Relaxed crystal structures

ScZr4Te4 (I4/m), relaxed in r2SCAN+rVV10:
{"group": "I4/m", "cell": {"a": 10.829, "c": 3.87}, "sites": [["Zr", "8h", 0.3056, 0.3648, 0], ["Sc", "2a", 0, 0, 0], ["Te", "8h", 0.0512, 0.2789, 0]]}

Zr3AsTe3 (P3m1), relaxed in r2SCAN+rVV10:
{"group": "P3m1", "cell": {"a": 3.895, "c": 13.764}, "sites": [["Te", "1a", 0, 0, 0], ["Zr", "1b", "1/3", "2/3", 0.134], ["As", "1c", "2/3", "1/3", 0.2424], ["Zr", "1a", 0, 0, 0.3475], ["Te", "1b", "1/3", "2/3", 0.4909], ["Zr", "1a", 0, 0, 0.6307], ["Te", "1c", "2/3", "1/3", 0.7607]]}
